Relaxed surfaces of Rh (P63/mmc)

Miller indices refer to the conventional cell with roughly a = 2.7 Å, c = 4.4 Å. A slab's termination, or an adsorbate's site, needn't be the most stable one. Unless it was free, the lattice is the bulk crystal's, which may come from another functional.

A (10-13) slab (Rh26), relaxed in r2SCAN:
26
Lattice="2.7013 0 0 1.3507 8.2601 0 0 0 29.3496" pbc="T T F"
Rh 2.701 0.389 7.302
Rh 2.701 4.239 7.495
Rh 2.701 6.686 8.374
Rh 1.351 2.267 8.526
Rh 1.351 4.742 9.649
Rh 2.701 0.268 9.847
Rh 2.701 2.706 10.855
Rh 2.701 6.513 11.089
Rh 1.351 0.713 12.104
Rh 1.351 4.503 12.31
Rh 1.351 6.988 13.339
Rh 2.701 2.531 13.539
Rh 2.701 4.994 14.572
Rh 1.351 0.528 14.777
Rh 1.351 2.991 15.811
Rh 1.351 6.795 16.011
Rh 2.701 1.019 17.039
Rh 2.701 4.809 17.246
Rh 2.701 7.27 18.261
Rh 1.351 2.817 18.494
Rh 1.351 5.255 19.503
Rh 2.701 0.781 19.701
Rh 2.701 3.256 20.824
Rh 2.701 7.097 20.976
Rh 1.351 1.283 21.855
Rh 1.351 5.133 22.047
